Relaxed structures: amorphous C89H6B5 at 2.377 g/cm³

A learned potential made each cell by melting and quenching, and DFT then relaxed it at 0 K.

A cell of the glass, at a fixed density (B5C94H7), relaxed in r2SCAN+rVV10:
106
Lattice="9.4031 0 0 0 9.4031 0 0 0 9.4031" pbc="T T T"
C 7.202 3.258 0.148
C 4.573 5.678 0.067
B 8.996 1.64 0.237
C 5.852 2.934 0.308
C 2.182 4.727 0.272
C 1.545 6.103 0.254
C 8.928 8.08 0.349
C 7.703 8.857 0.713
C 5.165 0.235 0.788
C 0.199 3.046 0.838
C 1.989 7.405 0.837
C 3.858 0.903 0.908
C 6.205 7.05 1.146
C 8.23 0.749 1.163
H 8.561 5.821 1.229
C 0.655 8.054 1.246
C 8.097 3.632 1.278
C 7.752 5.11 1.353
C 5.065 6.011 1.43
C 6.541 5.671 1.457
C 5.311 3.027 1.619
H 4.249 3.145 1.739
C 2.249 4.418 1.744
C 6.847 8.22 1.875
C 5.709 9.161 1.97
C 3.238 1.19 2.2
B 1.142 3.307 2.235
B 2.768 7.281 2.27
C 8.399 0.802 2.529
C 3.986 6.253 2.475
C 0.62 8.338 2.61
C 6.061 3.084 2.74
C 2.974 5.123 2.665
C 7.59 3.142 2.761
C 2.171 2.107 2.873
H 8.068 6.947 3.148
C 3.941 0.629 3.245
C 7.571 7.92 3.215
C 5.059 9.287 3.167
C 8.851 8.977 3.271
C 8.073 1.833 3.357
H 4.477 6.437 3.421
C 1.806 8.002 3.357
C 0.287 4.13 3.493
C 8.22 4.17 3.716
C 5.574 3.264 4.109
C 2.581 4.909 4.058
C 2.365 1.934 4.254
C 1.159 4.767 4.333
C 5.412 8.511 4.308
C 6.651 7.918 4.373
C 9.108 0.202 4.603
C 3.461 0.883 4.567
C 5.932 4.625 4.575
C 7.367 4.893 4.551
C 8.233 1.361 4.723
C 1.871 8.503 4.687
C 3.472 4.934 5.099
C 4.91 5.409 5.053
H 8.63 6.487 5.106
C 5.431 2.385 5.201
C 4.468 8.059 5.236
H 0.834 5.2 5.278
C 0.859 9.386 5.289
C 3.159 8.853 5.363
C 4.426 1.486 5.549
C 7.732 5.976 5.501
C 1.87 2.304 5.565
C 6.704 7.154 5.651
C 5.123 6.738 5.845
C 7.707 1.73 5.958
C 6.524 2.519 6.187
C 1.498 0.997 6.299
C 2.963 4.524 6.386
C 2.027 3.39 6.524
C 2.822 0.182 6.732
C 3.935 1.23 6.839
H 6.015 0.201 6.875
C 8.068 5.742 6.927
C 7.306 7.939 6.861
C 7.996 0.935 7.241
C 4.619 6.266 7.214
C 3.645 5.122 7.433
C 6.325 3.012 7.473
C 8.165 7.062 7.509
C 6.884 9.293 7.456
C 1.027 1.577 7.667
C 1.399 3.004 7.729
C 8.303 4.6 7.758
C 9.016 1.265 8.114
C 4.15 1.875 8.088
C 7.43 3.555 8.176
C 2.41 9.016 8.169
C 5.289 2.659 8.405
B 3.685 6.871 8.39
C 0.092 4.857 8.453
C 5.314 6.433 8.494
C 1.938 0.888 8.721
C 8.999 7.243 8.654
C 0.486 6.142 8.807
C 3.465 5.03 8.887
C 2.723 7.907 8.899
C 1.02 3.824 9.001
B 6.429 8.949 9.01
C 3.242 1.386 9.109
C 6.027 7.443 9.162

A cell of the glass, at a fixed density (B5C95H7), relaxed in r2SCAN+rVV10:
107
Lattice="9.4347 0 0 0 9.4347 0 0 0 9.4347" pbc="T T T"
C 1.857 2.413 0.006
C 4.629 3.88 0.049
C 5.594 1.764 0.221
C 0.467 1.881 0.183
C 2.017 3.878 0.221
C 0.898 4.656 0.247
C 5.898 0.319 0.291
C 2.179 6.694 0.283
C 2.075 8.117 0.392
C 9.053 4.18 0.622
C 3.322 4.422 0.743
C 8.923 2.784 0.788
C 5.883 3.981 0.84
H 5.017 9.351 0.839
C 6.444 2.725 0.866
B 8.006 5.4 0.894
C 3.161 5.903 0.958
C 7.531 8.234 1.042
C 6.997 0.076 1.231
C 2.436 1.773 1.243
C 7.704 2.276 1.325
C 6.554 5.131 1.431
C 2.894 8.653 1.411
C 2.983 0.565 1.724
H 8.685 6.308 1.834
C 7.686 1.02 1.96
C 3.73 6.444 2.064
C 3.323 3.842 2.199
B 8.158 7.56 2.274
C 3.561 7.788 2.337
C 2.639 2.683 2.361
C 6.03 5.929 2.375
H 6.192 7.978 2.756
C 8.616 0.661 2.983
C 3.659 0.82 2.983
C 6.782 7.085 3
C 9.009 8.72 3.02
C 4.639 5.792 3.061
C 4.086 4.368 3.344
C 3.083 1.931 3.504
C 4.325 8.095 3.498
C 4.612 9.423 3.664
H 1.126 7.517 3.787
C 0.665 8.495 3.798
C 9.151 1.683 3.853
C 8.489 2.983 4.12
B 5.846 2.198 4.23
C 7.123 3.048 4.192
C 4.847 6.848 4.206
C 5.076 3.605 4.279
C 5.605 0.637 4.475
C 6.413 4.253 4.481
C 6.407 6.886 4.489
C 9.145 4.156 4.637
C 1.216 0.012 4.66
C 0.798 1.371 4.68
C 3.719 3.779 4.823
C 7.004 5.483 4.762
C 3.041 2.355 4.9
C 8.424 5.412 4.956
C 1.03 3.974 5.069
H 4.254 6.648 5.098
C 1.562 2.523 5.402
C 6.324 0 5.515
C 1.755 5.095 5.535
C 9.097 6.522 5.607
C 6.842 7.951 5.58
C 2.08 8.81 5.595
C 1.096 6.37 5.734
C 3.65 1.281 5.833
C 3.154 4.68 5.829
C 1.97 7.493 6.058
C 8.331 7.754 6.108
C 3.179 0.031 6.198
H 6.305 7.561 6.45
B 6.038 1.086 6.705
C 4.548 1.593 6.91
C 1.43 2.43 6.976
C 3.846 4.879 6.984
C 3.049 7.333 6.955
C 7.04 2.112 7.199
C 3.799 8.533 7.152
C 8.859 8.544 7.193
C 8.414 1.765 7.31
C 9.429 2.743 7.295
C 6.607 3.441 7.384
C 9.018 4.047 7.423
H 0.298 4.846 7.409
C 3.703 6.224 7.47
C 7.671 4.354 7.589
C 8.866 0.462 7.746
B 5.199 4.31 7.712
C 4.996 8.143 7.92
C 3.811 2.039 7.974
C 2.367 2.26 7.981
C 5.858 5.689 7.994
C 4.94 6.707 7.962
C 7.218 5.611 8.051
C 0.327 7.906 8.141
C 9.415 6.701 8.719
C 6.067 8.614 8.714
C 0.323 0.576 8.879
C 7.946 6.445 8.944
C 1.085 8.765 9.001
C 4.534 2.44 9.154
C 7.136 7.734 9.272
C 1.009 6.032 9.356

A cell of the glass, at a fixed density (B5C91H5), relaxed in r2SCAN+rVV10:
101
Lattice="9.3018 0 0 0 9.3018 0 0 0 9.3018" pbc="T T T"
C 5.912 9.186 0.004
C 0.594 7.133 0.213
C 6.419 7.828 0.213
C 8.075 1.08 0.347
C 3.803 2.532 0.28
C 0.332 5.714 0.341
C 4.628 0.082 0.489
C 4.147 6.746 0.614
B 2.024 4.143 0.731
C 3.848 8.236 0.735
C 1.627 0.458 0.881
C 7.126 5.337 0.888
C 4.176 1.417 0.982
C 3.423 3.774 0.994
C 7.484 3.98 1.066
C 1.538 7.401 1.244
C 2.487 8.56 1.292
C 4.888 5.845 1.416
C 8.561 0.599 1.605
C 0.99 5.115 1.625
C 6.551 7.611 1.579
C 4.504 4.485 1.673
C 0.693 0.6 1.907
C 6.339 6.171 1.893
C 1.627 6.364 2.13
C 4.083 1.547 2.444
H 7.063 2.336 2.374
C 7.517 3.328 2.441
C 7.716 0.207 2.682
C 5.192 3.827 2.708
C 6.594 8.606 2.659
C 0.627 4.167 2.892
C 2.637 8.797 2.857
C 8.877 3.211 3.072
C 1.147 9.175 3.09
C 4.576 2.627 3.236
C 6.517 4.235 3.189
C 6.901 5.599 3.221
C 2.504 6.4 3.229
H 8.212 7.158 3.169
C 3.386 0.695 3.297
C 3.295 7.563 3.417
C 7.958 6.316 3.803
C 5.739 8.508 3.839
C 1.624 4.249 3.938
C 8.355 0.631 4.004
C 9.011 2.153 4.041
C 2.683 5.251 3.96
C 4.577 7.459 3.973
C 0.253 8.907 4.072
C 4.07 2.523 4.548
C 3.293 1.283 4.626
C 3.855 5.172 4.749
C 4.8 6.221 4.723
C 6.079 0.02 4.959
C 8.734 6.42 4.997
B 0.369 7.662 5.042
C 0.621 2.359 5.07
C 1.508 3.465 5.127
C 7.412 0.498 5.16
C 2.266 0.722 5.578
B 3.999 3.787 5.567
C 0.987 1.234 5.923
B 5.784 5.965 5.911
B 4.974 0.327 6.016
C 1.599 7.628 5.993
C 2.541 8.683 6.012
C 2.532 3.579 6.197
C 6.421 4.567 6.247
C 8.797 5.57 6.186
C 3.906 8.524 6.397
C 7.9 0.718 6.497
C 5.34 3.73 6.568
C 7.795 4.701 6.719
H 6.246 7.942 6.673
C 0.034 0.611 6.798
C 1.82 6.506 6.872
C 5.538 1.34 7.07
C 0.668 5.661 7.085
C 5.777 7.057 7.129
C 4.257 7.42 7.114
C 4.926 2.592 7.411
C 6.89 1.054 7.47
C 2.515 3.425 7.587
C 3.128 6.613 7.633
H 8.792 7.525 7.75
C 3.69 2.809 8.127
C 0.569 9.285 8.06
C 8.051 4.558 8.179
C 0.334 4.884 8.367
C 6.508 6.819 8.448
C 0.206 7.959 8.434
C 1.379 3.627 8.607
C 0.72 2.288 8.778
C 7.212 5.682 8.842
C 6.943 0.828 8.907
C 1.271 0.896 8.865
C 3.201 6.226 8.933
C 8.718 2.271 9.107
C 7.911 3.455 9.167
H 2.375 5.635 9.257

A cell of the glass, at a fixed density (B5C93H7), relaxed in r2SCAN+rVV10:
105
Lattice="9.3714 0 0 0 9.3714 0 0 0 9.3714" pbc="T T T"
C 3.55 4.146 0.039
C 6.56 4.488 0.043
C 4.037 1.848 0.104
C 5.849 5.656 0.41
C 3.137 2.912 0.46
B 2.849 5.454 0.535
C 5.713 0.379 0.638
C 8.363 1.857 0.63
H 3.246 8.642 0.598
C 7.851 4.235 0.704
C 5.015 6.531 0.652
C 8.82 0.407 0.785
C 5.042 1.521 1.069
C 0.888 0.162 1.182
C 1.947 2.629 1.236
C 1.294 8.027 1.208
H 8.003 5.124 1.307
C 3.675 6.649 1.278
C 1.428 5.115 1.383
C 2.894 7.999 1.412
C 7.996 2.958 1.628
C 1.131 3.674 1.567
C 1.74 1.182 1.669
C 7.895 8.883 1.658
C 6.482 9.046 1.704
C 0.535 5.867 2.225
C 0.372 7.252 2.156
C 5.507 2.185 2.313
C 9.298 3.471 2.455
H 4.25 4.918 2.46
C 8.458 7.859 2.464
C 6.832 2.568 2.578
C 3.908 5.944 2.551
C 2.59 0.756 2.727
C 3.121 8.751 2.71
C 9.125 4.88 2.919
C 5.808 8.666 2.939
C 4.438 8.926 3.469
B 4.653 2.194 3.636
C 0.226 2.571 3.608
C 7.704 7.423 3.571
C 3.661 6.439 3.755
H 1.22 0.327 3.874
C 3.131 1.506 3.883
C 7.263 2.351 3.991
C 3.324 7.898 3.975
C 6.531 8.067 3.953
C 8.577 1.739 4.124
C 8.539 5.112 4.125
C 4.314 0.764 4.367
C 1.316 3.006 4.439
C 8.058 6.365 4.445
C 5.211 3.231 4.662
C 0.785 0.155 4.843
C 3.72 5.384 4.824
C 8.883 0.644 4.949
C 4.878 4.477 4.911
C 2.352 2.145 4.957
C 1.326 4.315 4.965
C 6.494 2.677 5.128
C 2.736 8.112 5.348
B 9.289 4.711 5.395
C 6.026 7.966 5.372
C 2.503 4.914 5.51
H 8.159 0.213 5.627
C 4.543 0.65 5.816
C 7.908 6.501 5.819
C 1.558 8.775 5.76
B 4.857 6.912 5.868
C 4.853 5.396 6.027
C 5.499 9.118 6.197
C 2.685 2.102 6.348
C 7.045 7.441 6.297
C 3.537 7.559 6.348
H 7.846 1.77 6.383
C 6.944 2.361 6.454
C 8.7 5.589 6.534
C 2.699 4.763 6.845
C 3.804 1.353 6.851
C 1.208 8.806 7.139
C 4.094 4.815 7.178
C 1.651 2.679 7.29
C 1.649 4.03 7.539
C 6.972 7.997 7.545
C 5.891 8.916 7.546
C 3.055 7.405 7.63
C 0.369 0.477 7.742
C 6.694 2.548 7.82
C 9.131 5.831 7.793
C 0.668 1.81 7.879
C 1.817 7.881 8.008
C 4.248 1.147 8.261
C 4.555 4.181 8.287
H 3.668 6.871 8.334
C 0.737 4.885 8.405
C 8.118 8.101 8.371
C 5.955 3.679 8.479
C 5.32 0.21 8.607
C 8.524 0.172 8.609
C 7.707 1.705 8.649
C 9.032 7.096 8.559
C 9.036 2.468 8.718
B 9.033 3.943 9.066
C 1.053 7.275 9.183
C 1.494 5.791 9.333

A cell of the glass, at a fixed density (B6C94H6), relaxed in r2SCAN+rVV10:
106
Lattice="9.4289 0 0 0 9.4289 0 0 0 9.4289" pbc="T T T"
C 4.32 0.345 0.084
C 6.436 5.851 0.085
C 5.112 6.469 0.125
C 3.227 1.455 0.522
C 3.993 2.871 0.542
C 8.667 3.953 0.53
C 9.067 8.621 0.476
C 7.875 9.413 0.64
C 6.239 1.729 0.691
C 0.194 2.931 0.757
C 1.716 6.737 0.954
C 5.421 2.685 1.101
C 3.341 5.192 1.118
C 5.152 7.428 1.118
C 7.24 6.448 1.155
B 4.63 8.804 1.326
C 2.146 0.976 1.531
B 7.382 1.225 1.52
C 3.443 3.865 1.51
C 8.61 6.256 1.46
B 0.33 7.477 1.483
C 8.983 4.911 1.554
C 6.423 7.424 1.811
H 2.303 9.365 1.817
C 2.494 6.049 1.871
C 0.657 2.972 2.119
C 5.788 3.45 2.219
H 2.728 3.515 2.251
C 1.111 1.597 2.495
B 4.728 4.408 2.504
C 0.408 4.298 2.562
C 5.303 9.263 2.632
C 6.537 8.491 2.764
C 7.556 1.861 2.9
C 0.705 7.702 3.02
C 0.342 0.718 3.25
C 6.805 3.032 3.172
C 4.853 0.767 3.428
C 2.324 5.815 3.366
C 0.949 5.072 3.717
C 0.735 8.828 3.736
C 8.294 0.887 3.79
C 7.525 8.883 3.802
C 4.578 4.919 3.889
C 1.118 6.576 3.881
H 4.328 2.578 4.284
C 3.388 5.427 4.318
C 4.36 1.498 4.351
C 6.791 3.865 4.404
C 5.638 4.573 4.802
C 7.681 8.33 5.026
C 8.008 4.167 5.118
C 9.244 3.445 5.195
C 0.871 4.483 5.171
H 4.121 7.516 5.212
C 8.401 1.103 5.339
C 0.738 8.614 5.279
C 0.08 2.117 5.427
C 1.097 6.985 5.368
C 4.151 0.907 5.744
C 1.414 1.668 5.691
C 8.222 5.451 5.665
C 1.768 0.239 5.757
C 2.145 4.058 5.762
C 3.051 5.312 5.795
C 3.082 9.263 5.836
C 6.824 7.51 5.872
C 8.773 9.021 5.865
C 2.406 2.714 6.013
C 0.23 5.755 5.987
C 7.088 1.4 6.051
C 3.521 7.827 6.085
C 5.437 4.82 6.223
C 7.154 6.255 6.197
C 2.391 6.723 6.264
B 5.649 0.609 6.4
C 3.649 2.112 6.522
C 4.174 4.997 6.734
C 6.109 8.384 6.881
C 6.491 5.263 7.086
C 6.982 2.14 7.184
B 4.615 8.177 7.282
H 9.371 1.263 7.406
C 0.583 5.804 7.443
C 8.617 8.736 7.419
C 4.417 2.421 7.577
C 1.765 6.383 7.646
C 5.64 1.571 7.714
C 7.225 8.702 7.814
C 8.042 2.795 7.967
C 9.213 2.054 8.099
C 3.916 4.717 8.175
H 9.379 5.425 8.225
C 6.878 4.964 8.498
C 0.095 8.696 8.528
C 3.875 8.772 8.545
C 4.08 3.428 8.559
C 7.835 3.941 8.806
C 2.6 8.243 8.813
C 1.54 9.144 8.794
C 2.424 6.747 8.956
C 6.934 9.314 9.016
C 5.762 0.858 9.065
C 0.651 2.087 9.188
C 3.749 5.81 9.204
C 1.767 1.096 9.407
